Relaxed structures from a DFT study of interstitial Cu at the intrinsic stacking fault on (111) in BN (F-43m)

They can include metastable forms and reference structures, such as a clean host or a free molecule. Learned potentials proposed many of the starting structures, and made any amorphous part.

A guest at one site (B132CuN132, charge +1), relaxed in r2SCAN:
265
Lattice="7.6573 -4.4209 0 0 8.8419 0 0 0 22.9619" pbc="T T T"
N 6.373 -2.214 1.511
N 2.555 -0.012 1.511
N 5.102 -0.005 1.521
N 7.654 -0.009 1.518
N 1.276 2.204 1.509
N 3.836 2.207 1.511
N 6.382 2.202 1.524
N 2.555 4.412 1.518
N 5.108 4.416 1.521
N 7.655 4.409 1.51
N 1.276 6.612 1.51
N 3.827 6.623 1.524
B 7.646 -2.952 2.006
B 3.829 -0.746 2.032
B 6.373 -0.741 2.025
B 2.564 1.468 2.006
B 5.107 1.468 2.033
B 7.656 1.461 2.031
B 1.276 3.679 2.02
B 3.837 3.68 2.025
B 6.381 3.675 2.032
B 2.553 5.881 2.031
B 5.102 5.889 2.033
B 1.276 8.078 2.006
N 7.641 -2.952 3.559
N 3.83 -0.748 3.61
N 6.37 -0.74 3.595
N 2.568 1.469 3.559
N 5.107 1.466 3.611
N 7.656 1.458 3.607
N 1.276 3.68 3.59
N 3.84 3.681 3.595
N 6.38 3.673 3.61
N 2.554 5.879 3.607
N 5.102 5.887 3.611
N 1.276 8.067 3.554
B 1.276 0.704 3.978
B 5.105 -1.484 4.13
B 7.634 -1.469 4.066
B 3.837 0.728 4.107
B 6.379 0.729 4.128
B 5.105 2.937 4.13
B 7.654 2.924 4.104
B 2.575 2.952 4.066
B 3.83 5.149 4.128
B 6.372 5.149 4.107
B 1.276 5.151 4.124
B 2.555 7.345 4.104
N 1.274 0.672 5.442
N 5.116 -1.488 5.715
N 7.642 -1.458 5.652
N 3.844 0.723 5.697
N 6.381 0.725 5.71
N 5.093 2.933 5.715
N 7.645 2.913 5.69
N 2.567 2.963 5.652
N 3.828 5.146 5.71
N 6.365 5.144 5.697
N 1.276 5.154 5.707
N 2.564 7.334 5.69
B 1.276 2.283 5.833
B 7.564 4.342 6.15
B 6.389 -2.223 6.237
B 2.647 -0.08 6.151
B 5.123 -0.014 6.241
B 3.821 2.198 6.237
B 6.364 2.188 6.239
B 0.004 4.432 6.236
B 2.548 4.432 6.236
B 5.087 4.407 6.241
B 1.276 6.618 6.236
B 3.845 6.608 6.239
Cu 1.28 1.048 7.118
N 3.843 -2.219 7.811
N 6.386 -2.198 7.826
N 2.601 -0.074 7.85
N 5.11 0.001 7.811
N 7.652 0.017 7.812
N 3.824 2.223 7.827
N 6.367 2.202 7.811
N 7.61 4.349 7.849
N 2.557 4.438 7.812
N 5.1 4.422 7.811
N 1.276 6.613 7.809
N 1.276 2.35 8.192
B 6.384 -0.718 8.347
B 5.105 1.47 8.347
B 7.645 1.476 8.342
B 3.826 3.703 8.347
B 2.565 5.896 8.342
B 5.105 5.891 8.347
B 3.862 -0.755 8.357
B 6.349 3.667 8.357
B 1.276 3.776 8.408
B 1.276 8.031 8.386
B 7.6 -2.846 8.504
B 2.61 1.577 8.505
N 5.104 -2.944 9.909
N 3.842 -0.737 9.916
N 6.385 -0.726 9.911
N 5.106 1.477 9.909
N 7.654 1.487 9.907
N 3.825 3.695 9.911
N 6.369 3.684 9.916
N 2.556 5.908 9.907
N 1.276 8.104 9.92
N 7.627 -2.947 9.988
N 2.583 1.474 9.988
N 1.276 3.747 9.972
B 2.563 -1.471 10.447
B 5.11 -1.471 10.445
B 6.383 0.747 10.441
B 5.1 2.95 10.445
B 7.647 2.95 10.447
B 3.827 5.168 10.441
B 7.655 -1.441 10.481
B 1.276 0.736 10.473
B 3.849 0.733 10.472
B 2.554 2.98 10.481
B 1.276 5.189 10.47
B 6.361 5.154 10.472
N 2.556 -1.466 12.01
N 5.109 -1.47 12.01
N 7.656 -1.46 12.028
N 1.276 0.74 12.022
N 3.839 0.737 12.024
N 6.383 0.745 12.009
N 2.554 2.961 12.028
N 5.101 2.951 12.01
N 7.654 2.955 12.01
N 1.276 5.181 12.026
N 3.827 5.166 12.009
N 6.371 5.158 12.024
B 5.101 -2.942 12.547
B 1.276 -0.734 12.546
B 3.833 -0.734 12.547
B 6.38 -0.728 12.548
B 5.108 1.479 12.547
B 7.656 1.484 12.547
B 3.83 3.693 12.548
B 6.377 3.687 12.547
B 2.554 5.905 12.547
B 7.653 -2.942 12.552
B 2.557 1.479 12.552
B 1.276 3.7 12.556
N 5.104 -2.942 14.108
N 7.656 -2.943 14.109
N 1.276 -0.734 14.106
N 3.829 -0.734 14.108
N 6.379 -0.731 14.108
N 2.553 1.478 14.109
N 5.106 1.479 14.108
N 7.656 1.479 14.108
N 1.276 3.691 14.112
N 3.83 3.69 14.108
N 6.38 3.687 14.108
N 2.554 5.9 14.108
B 6.38 -3.681 14.631
B 2.553 -1.47 14.631
B 5.104 -1.47 14.632
B 7.656 -1.468 14.632
B 1.276 0.74 14.631
B 3.83 0.74 14.631
B 6.381 0.742 14.632
B 2.553 2.953 14.632
B 5.105 2.951 14.632
B 1.276 5.164 14.633
B 3.829 5.163 14.632
B -0.001 7.372 14.631
N 6.381 -3.682 16.182
N 2.552 -1.471 16.182
N 5.105 -1.472 16.183
N 1.276 0.739 16.181
N 3.829 0.739 16.182
N 6.381 0.739 16.183
N 0 2.95 16.182
N 2.553 2.95 16.182
N 5.105 2.949 16.183
N 1.276 5.161 16.183
N 3.829 5.16 16.183
N 0 7.371 16.182
B 3.829 -2.209 16.701
B 6.381 -2.209 16.7
B 0 0.001 16.7
B 2.553 0.001 16.7
B 5.105 0.002 16.701
B 1.276 2.212 16.7
B 3.829 2.212 16.7
B 6.381 2.212 16.701
B 0 4.423 16.701
B 2.553 4.423 16.701
B 5.105 4.422 16.701
B 1.276 6.633 16.701
N 3.828 -2.211 18.255
N 6.381 -2.211 18.255
N 0 0 18.255
N 2.552 0 18.255
N 5.105 0 18.255
N 1.276 2.21 18.255
N 3.829 2.21 18.255
N 6.381 2.21 18.255
N 0 4.42 18.255
N 2.552 4.42 18.255
N 5.105 4.421 18.255
N 1.276 6.631 18.255
B 3.828 -0.738 18.77
B 6.381 -0.738 18.771
B 0 1.473 18.77
B 2.552 1.473 18.77
B 5.105 1.473 18.771
B 1.276 3.683 18.77
B 3.829 3.683 18.771
B 6.381 3.683 18.77
B 0 5.893 18.771
B 2.552 5.893 18.771
B 5.105 5.894 18.771
B 1.276 8.104 18.77
N 3.828 -0.74 20.328
N 6.38 -0.739 20.329
N 0 1.471 20.328
N 2.552 1.471 20.328
N 5.105 1.471 20.329
N 1.276 3.68 20.328
N 3.829 3.681 20.329
N 6.381 3.681 20.328
N 0 5.891 20.329
N 2.552 5.891 20.329
N 5.104 5.892 20.329
N 1.276 8.102 20.329
B 5.103 -1.476 20.841
B 1.276 0.733 20.841
B 3.829 0.734 20.841
B 6.381 0.733 20.842
B -0.001 2.944 20.841
B 2.553 2.944 20.841
B 5.106 2.945 20.841
B 1.276 5.152 20.841
B 3.829 5.154 20.842
B 6.381 5.155 20.841
B 0 7.364 20.841
B 2.552 7.364 20.841
N 5.102 -1.478 22.403
N 7.656 -1.479 22.402
N 1.276 0.731 22.402
N 3.829 0.732 22.402
N 6.38 0.732 22.405
N 2.554 2.942 22.402
N 5.107 2.943 22.403
N 1.276 5.149 22.401
N 3.829 5.153 22.405
N 6.38 5.153 22.402
N 0 7.36 22.402
N 2.552 7.36 22.402
B 6.377 -2.214 22.911
B 2.554 -0.008 22.911
B 5.103 -0.004 22.915
B 7.656 -0.007 22.913
B 1.276 2.205 22.91
B 3.833 2.207 22.911
B 6.382 2.204 22.916
B 2.554 4.414 22.913
B 5.107 4.417 22.915
B 7.656 4.413 22.911
B 1.276 6.619 22.911
B 3.828 6.625 22.916

A guest at one site (B132CuN132, charge +1), relaxed in r2SCAN:
265
Lattice="7.6573 -4.4209 0 0 8.8419 0 0 0 22.9619" pbc="T T T"
B 6.381 -2.221 0
B 2.554 -0.011 0
B 5.106 -0.012 -0.002
B 1.275 2.201 0
B 3.827 2.199 0.001
B 6.379 2.198 -0.002
B -0.001 4.411 -0.002
B 2.552 4.411 -0.001
B 5.104 4.409 -0.001
B 7.656 4.41 -0.001
B 1.277 6.62 0.001
B 3.831 6.619 0.001
N 6.382 -2.219 1.553
N 2.553 -0.008 1.552
N 5.106 -0.008 1.552
N 1.276 2.203 1.552
N 3.828 2.202 1.553
N 6.381 2.202 1.551
N 0 4.414 1.551
N 2.552 4.414 1.552
N 5.105 4.413 1.552
N 1.276 6.624 1.553
N 3.83 6.623 1.553
N 0 8.834 1.552
B 3.829 -0.744 2.071
B 6.382 -0.743 2.071
B 0 1.467 2.071
B 2.552 1.467 2.071
B 5.105 1.467 2.071
B 1.276 3.678 2.07
B 3.829 3.677 2.071
B 6.381 3.677 2.07
B 0 5.888 2.07
B 2.553 5.888 2.071
B 5.106 5.888 2.071
B 1.276 8.098 2.071
N 3.829 -0.74 3.626
N 6.382 -0.74 3.626
N 0.001 1.47 3.627
N 2.553 1.47 3.627
N 5.105 1.47 3.626
N 1.277 3.681 3.626
N 3.829 3.681 3.626
N 6.382 3.681 3.626
N 0 5.891 3.626
N 2.553 5.891 3.626
N 5.106 5.891 3.627
N 1.277 8.102 3.626
B 5.106 -1.476 4.143
B 1.277 0.735 4.143
B 3.829 0.735 4.142
B 6.382 0.735 4.142
B 0.001 2.945 4.143
B 2.553 2.945 4.142
B 5.106 2.945 4.142
B 1.277 5.155 4.142
B 3.83 5.156 4.143
B 6.382 5.155 4.143
B 0.001 7.366 4.142
B 2.553 7.366 4.142
N 6.382 -3.683 5.702
N 2.553 -1.473 5.701
N 5.105 -1.472 5.702
N 1.277 0.738 5.702
N 3.83 0.738 5.701
N 6.382 0.738 5.702
N 0.001 2.949 5.702
N 2.554 2.949 5.701
N 5.106 2.949 5.701
N 1.277 5.159 5.701
N 3.83 5.159 5.702
N 0.001 7.369 5.702
B 3.83 -2.208 6.215
B 6.381 -2.208 6.216
B 0.001 0.002 6.215
B 2.554 0.002 6.215
B 5.105 0.003 6.215
B 1.277 2.213 6.215
B 3.831 2.213 6.214
B 6.382 2.213 6.215
B 0.001 4.423 6.215
B 2.554 4.423 6.215
B 5.106 4.423 6.216
B 1.277 6.632 6.215
N 3.83 -2.205 7.778
N 6.381 -2.204 7.778
N 0.001 0.004 7.777
N 2.554 0.005 7.777
N 5.105 0.007 7.777
N 1.278 2.217 7.777
N 3.832 2.217 7.776
N 6.383 2.216 7.779
N 0.001 4.427 7.778
N 2.556 4.427 7.777
N 5.106 4.427 7.779
N 1.277 6.635 7.777
B 5.105 -2.94 8.29
B 1.277 -0.734 8.286
B 3.83 -0.73 8.288
B 6.38 -0.728 8.288
B 0 1.481 8.287
B 2.557 1.482 8.285
B 5.108 1.481 8.29
B 1.279 3.693 8.286
B 3.832 3.691 8.289
B 6.382 3.69 8.29
B 0.001 5.9 8.29
B 2.554 5.9 8.289
N 1.278 -0.733 9.848
N 0.001 1.485 9.848
N 2.561 1.485 9.846
N 1.281 3.7 9.849
N 5.104 -2.937 9.858
N 3.832 -0.728 9.854
N 6.379 -0.722 9.851
N 5.109 1.485 9.858
N 3.831 3.694 9.858
N 6.38 3.692 9.858
N 0.001 5.905 9.859
N 2.555 5.903 9.856
B 1.288 0.743 10.344
B 6.376 -3.676 10.367
B 2.559 -1.468 10.365
B 5.107 -1.462 10.372
B 3.838 0.745 10.364
B 6.383 0.749 10.376
B 0.002 2.974 10.354
B 2.555 2.963 10.364
B 5.103 2.957 10.377
B 7.653 2.956 10.369
B 1.278 5.173 10.374
B 3.827 5.167 10.375
N 2.56 -1.467 11.947
N 1.297 0.743 11.9
N 3.845 0.748 11.947
N 0.001 2.989 11.912
N 2.557 2.968 11.95
N 6.372 -3.67 11.951
N 5.104 -1.459 11.959
N 6.383 0.753 11.966
N 5.101 2.959 11.967
N 7.649 2.96 11.959
N 1.277 5.179 11.961
N 3.823 5.168 11.961
B 0.004 1.518 12.381
B 2.596 1.502 12.422
B 1.28 8.095 12.424
B 5.091 -2.93 12.466
B 3.832 -0.725 12.481
B 6.382 -0.72 12.476
B 5.114 1.483 12.489
B 7.656 1.488 12.489
B 1.281 3.712 12.473
B 3.827 3.698 12.488
B 6.367 3.702 12.477
B 2.549 5.908 12.484
N 0.199 1.646 13.834
N 1.3 -0.724 14.008
N 2.645 1.505 14.039
N 5.035 5.925 14.046
N 3.834 -0.725 14.073
N 6.391 -0.728 14.067
N 5.112 1.464 14.083
N 7.654 1.501 14.085
N 1.299 3.745 14.07
N 3.813 3.692 14.087
N 6.318 3.67 14.084
N 2.534 5.92 14.078
B 1.405 0.796 14.165
B 0.044 3.005 14.542
B 2.567 -1.459 14.602
B 5.101 -1.451 14.607
B 3.859 0.731 14.611
B 6.386 0.743 14.611
B 5.066 2.909 14.621
B 2.55 2.969 14.61
B 7.653 2.957 14.607
B 1.275 5.186 14.61
B 3.755 5.162 14.618
B 5.984 5.038 14.673
Cu 0.018 0.752 15.344
N 7.652 -1.508 16.169
N 5.077 -1.45 16.175
N 3.843 0.728 16.184
N 6.383 0.728 16.18
N 2.542 2.926 16.187
N 5.086 2.922 16.191
N 1.263 5.139 16.182
N 3.761 5.139 16.19
N 6.101 5.199 16.189
N 0.025 7.336 16.218
N 2.554 7.356 16.179
N 1.379 0.693 16.475
B 6.301 -2.196 16.716
B 5.104 0.003 16.711
B 7.65 -0.018 16.708
B 3.819 2.187 16.718
B 6.372 2.191 16.726
B 2.52 4.402 16.718
B 1.299 6.587 16.721
B 3.81 6.618 16.711
B 2.621 -0.036 16.759
B 1.303 2.197 16.793
B 5.015 4.376 16.756
B 0.227 8.67 16.949
N 6.37 -2.229 18.271
N 2.591 -0.037 18.327
N 5.109 -0.015 18.276
N 7.654 -0.017 18.272
N 1.275 2.217 18.325
N 3.821 2.189 18.28
N 6.376 2.192 18.279
N 2.541 4.402 18.281
N 5.079 4.391 18.298
N 1.284 6.609 18.283
N 3.829 6.612 18.274
N 7.643 4.386 18.364
B 7.652 -2.948 18.827
B 3.846 -0.761 18.827
B 6.379 -0.75 18.802
B 2.56 1.454 18.829
B 5.1 1.453 18.806
B 7.655 1.453 18.804
B 1.271 3.678 18.825
B 3.812 3.66 18.817
B 6.356 3.652 18.833
B 2.557 5.872 18.808
B 5.095 5.873 18.807
B 1.314 8.067 18.858
N 7.652 -2.959 20.369
N 3.84 -0.759 20.374
N 6.382 -0.752 20.358
N 2.554 1.458 20.373
N 5.102 1.457 20.36
N 7.656 1.459 20.358
N 1.273 3.677 20.372
N 3.82 3.665 20.367
N 6.37 3.662 20.373
N 2.555 5.878 20.362
N 5.103 5.877 20.36
N 1.284 8.082 20.382
B 5.109 -1.491 20.89
B 7.655 -1.483 20.891
B 1.277 0.724 20.894
B 3.831 0.719 20.892
B 6.38 0.722 20.883
B 2.549 2.934 20.894
B 5.097 2.929 20.892
B 7.654 2.928 20.892
B 1.276 5.146 20.889
B 3.827 5.141 20.887
B 6.376 5.142 20.89
B 2.562 7.348 20.898
N 5.108 -1.487 22.441
N 7.656 -1.484 22.44
N 1.275 0.725 22.441
N 3.83 0.724 22.441
N 6.381 0.725 22.436
N 2.55 2.936 22.442
N 5.101 2.933 22.441
N 7.656 2.934 22.44
N 1.276 5.149 22.44
N 3.829 5.145 22.439
N 6.38 5.145 22.439
N 2.556 7.354 22.444

A guest at one site (B132CuN132, charge +1), relaxed in r2SCAN:
265
Lattice="7.6573 -4.4209 0 0 8.8419 0 0 0 22.9619" pbc="T T T"
B 6.376 -2.229 0.015
B 2.554 -0.021 0.016
B 5.11 -0.02 0.015
B 1.273 2.197 0.017
B 3.832 2.194 0.013
B 6.38 2.192 0.01
B 0.001 4.407 0.017
B 2.553 4.41 0.014
B 5.098 4.402 0.013
B 7.644 4.399 0.022
B 1.274 6.618 0.012
B 3.828 6.615 0.005
N 6.378 -2.224 1.564
N 2.552 -0.014 1.563
N 5.107 -0.015 1.564
N 1.275 2.198 1.564
N 3.828 2.197 1.562
N 6.379 2.197 1.562
N 0 4.409 1.565
N 2.552 4.41 1.563
N 5.099 4.406 1.564
N 7.652 4.406 1.567
N 1.275 6.622 1.563
N 3.827 6.619 1.559
B 7.654 -2.959 2.085
B 3.829 -0.75 2.083
B 6.381 -0.749 2.086
B 2.552 1.462 2.084
B 5.104 1.461 2.084
B 7.656 1.463 2.084
B 1.276 3.674 2.085
B 3.826 3.672 2.085
B 6.377 3.671 2.086
B 2.551 5.884 2.083
B 5.102 5.882 2.083
B 1.274 8.093 2.086
N 7.656 -2.955 3.637
N 3.828 -0.745 3.636
N 6.38 -0.745 3.637
N 2.551 1.465 3.636
N 5.104 1.465 3.636
N 7.656 1.466 3.637
N 1.275 3.676 3.637
N 3.826 3.676 3.637
N 6.378 3.676 3.638
N 2.551 5.887 3.636
N 5.103 5.886 3.636
N 1.275 8.097 3.637
B 5.103 -1.481 4.155
B 7.656 -1.48 4.156
B 1.275 0.73 4.155
B 3.827 0.73 4.155
B 6.38 0.73 4.155
B 2.551 2.94 4.156
B 5.103 2.94 4.156
B 7.655 2.941 4.156
B 1.275 5.151 4.155
B 3.827 5.151 4.155
B 6.379 5.151 4.155
B 2.551 7.362 4.155
N 5.103 -1.477 5.711
N 7.656 -1.477 5.711
N 1.275 0.734 5.711
N 3.827 0.734 5.711
N 6.379 0.734 5.711
N 2.551 2.944 5.711
N 5.103 2.944 5.711
N 7.656 2.944 5.711
N 1.275 5.155 5.711
N 3.827 5.155 5.711
N 6.379 5.155 5.711
N 2.551 7.365 5.711
B 6.379 -2.212 6.227
B 2.551 -0.002 6.227
B 5.103 -0.002 6.227
B 7.656 -0.002 6.227
B 1.275 2.209 6.227
B 3.827 2.209 6.227
B 6.379 2.209 6.227
B 2.551 4.419 6.227
B 5.103 4.419 6.227
B 7.656 4.419 6.227
B 1.275 6.63 6.227
B 3.827 6.63 6.227
N 7.656 -4.419 7.786
N 3.827 -2.208 7.786
N 6.379 -2.208 7.786
N 2.551 0.002 7.786
N 5.103 0.002 7.785
N 7.655 0.002 7.785
N 1.275 2.212 7.786
N 3.827 2.213 7.786
N 6.379 2.213 7.785
N 2.551 4.423 7.786
N 5.103 4.423 7.786
N 1.275 6.633 7.786
B 5.103 -2.944 8.299
B 7.656 -2.945 8.299
B 1.275 -0.734 8.299
B 3.827 -0.734 8.299
B 6.378 -0.733 8.299
B 2.551 1.477 8.3
B 5.103 1.477 8.299
B 7.655 1.477 8.298
B 1.274 3.688 8.299
B 3.827 3.688 8.3
B 6.38 3.687 8.299
B 2.551 5.898 8.299
N 5.103 -2.94 9.861
N 7.655 -2.941 9.859
N 1.275 -0.731 9.862
N 3.827 -0.73 9.862
N 6.377 -0.729 9.86
N 2.552 1.48 9.861
N 5.104 1.48 9.861
N 7.655 1.482 9.86
N 1.274 3.692 9.86
N 3.828 3.692 9.861
N 6.38 3.691 9.861
N 2.552 5.903 9.86
B 6.378 -3.676 10.377
B 2.552 -1.466 10.378
B 5.102 -1.466 10.378
B 7.652 -1.466 10.372
B 1.275 0.744 10.376
B 3.829 0.744 10.378
B 6.379 0.746 10.376
B 2.551 2.956 10.376
B 5.105 2.955 10.377
B 7.656 2.955 10.377
B 1.274 5.17 10.374
B 3.827 5.168 10.377
N 7.647 -1.461 11.944
N 2.551 2.961 11.95
N 1.273 5.178 11.948
N 6.378 -3.672 11.955
N 2.553 -1.463 11.959
N 5.1 -1.462 11.959
N 1.275 0.746 11.953
N 3.831 0.747 11.957
N 6.379 0.75 11.956
N 5.108 2.959 11.955
N 7.656 2.959 11.956
N 3.828 5.173 11.956
B 5.103 -2.934 12.479
B 7.652 -2.935 12.464
B 1.276 -0.731 12.47
B 3.827 -0.726 12.48
B 6.37 -0.721 12.467
B 2.555 1.482 12.464
B 5.106 1.487 12.475
B 7.654 1.489 12.475
B 1.261 3.709 12.451
B 3.836 3.702 12.464
B 6.385 3.699 12.474
B 2.551 5.908 12.478
N 7.651 -2.93 14.044
N 2.56 1.482 14.042
N 1.248 3.719 14.001
N 3.844 3.706 14.035
N 5.104 -2.932 14.066
N 1.278 -0.732 14.05
N 3.829 -0.722 14.071
N 6.363 -0.716 14.05
N 5.111 1.49 14.065
N 7.652 1.495 14.062
N 6.39 3.703 14.056
N 2.551 5.911 14.067
B 7.624 -1.439 14.518
B 1.276 0.731 14.529
B 2.555 2.983 14.478
B 6.379 -3.669 14.579
B 2.555 -1.459 14.586
B 5.099 -1.465 14.587
B 3.844 0.752 14.575
B 6.384 0.753 14.585
B 5.123 2.967 14.559
B 1.265 5.184 14.569
B 3.831 5.172 14.579
B 0.004 7.384 14.58
N 2.391 3.093 15.935
N 7.584 -1.443 16.125
N 1.257 0.746 16.098
N 5.178 2.98 16.126
N 6.381 -3.671 16.159
N 5.103 -1.481 16.168
N 2.557 -1.45 16.171
N 3.89 0.724 16.168
N 6.398 0.743 16.171
N 1.256 5.206 16.155
N 3.825 5.166 16.156
N 0.022 7.391 16.162
B 1.163 2.261 16.271
B 2.513 4.474 16.627
B 7.646 -4.408 16.685
B 3.828 -2.205 16.695
B 6.358 -2.215 16.692
B 2.559 0.009 16.691
B 5.143 -0.035 16.703
B 4.209 2.104 16.742
B 6.454 2.214 16.698
B 0.004 4.44 16.694
B 5.114 4.444 16.69
B 1.28 6.654 16.692
Cu 2.527 2.226 17.468
N 6.365 -2.219 18.268
N 2.525 -0.036 18.305
N 5.121 -0.025 18.274
N 6.45 2.191 18.273
N 4.12 2.259 18.26
N 0.009 4.398 18.273
N 2.558 4.385 18.254
N 5.135 4.446 18.259
N 7.654 4.405 18.264
N 1.289 6.608 18.265
N 3.826 6.622 18.264
N 1.161 2.161 18.573
B 7.578 -2.988 18.847
B 5.105 -2.944 18.794
B 3.837 -0.757 18.811
B 6.388 -0.761 18.803
B 5.194 1.43 18.836
B 3.912 3.698 18.798
B 6.399 3.669 18.795
B 0.031 5.874 18.801
B 2.559 5.876 18.792
B 1.251 8.056 18.805
B 1.244 3.67 18.882
B 2.306 1.288 19.047
N 7.613 -2.987 20.415
N 3.832 -0.756 20.364
N 6.386 -0.759 20.365
N 5.128 1.443 20.38
N 1.275 3.69 20.411
N 3.838 3.663 20.355
N 6.379 3.662 20.359
N 0.009 5.874 20.366
N 2.554 5.876 20.356
N 5.098 5.878 20.36
N 1.265 8.08 20.369
N 2.563 1.436 20.453
B 5.108 -1.496 20.891
B 7.646 -1.495 20.916
B 1.234 0.696 20.946
B 3.852 0.703 20.918
B 6.395 0.712 20.901
B 2.556 2.945 20.912
B 5.112 2.923 20.891
B 7.65 2.922 20.893
B 3.829 5.142 20.886
B 6.359 5.131 20.913
B 1.279 5.151 20.91
B 2.553 7.346 20.889
N 5.105 -1.492 22.445
N 5.104 2.928 22.445
N 7.653 2.93 22.447
N 3.826 5.141 22.442
N 2.552 7.352 22.443
N 7.654 -1.491 22.458
N 1.265 0.712 22.469
N 3.838 0.714 22.458
N 6.387 0.717 22.451
N 2.555 2.935 22.454
N 1.278 5.15 22.457
N 6.367 5.134 22.46
